Relaxed structures from a DFT study of gaseous Ru(OMe); name: methoxoruthenium

They can include metastable forms and fragments. An ion may have rearranged or come apart. Learned potentials proposed many of the starting structures.

The neutral form of Ru(OMe) (1 C, 3 H, 1 O and 1 Ru atoms, quartet), relaxed in ωB97X-D3(BJ):
6
pbc="F F F"
Ru 0.554 -2.076 1.075
C -0.097 0.46 -0.212
O -0.34 -0.92 -0.121
H -0.753 0.887 -0.98
H -0.306 0.975 0.736
H 0.942 0.674 -0.497

The anion of Ru(OMe) (1 C, 3 H, 1 O and 1 Ru atoms, charge -1, quintet), relaxed in ωB97X-D3(BJ):
6
pbc="F F F"
Ru 0.65 -2.199 1.192
C -0.125 0.465 -0.238
O -0.236 -0.898 -0.051
H -0.831 0.819 -1.015
H -0.345 1.043 0.678
H 0.886 0.77 -0.566
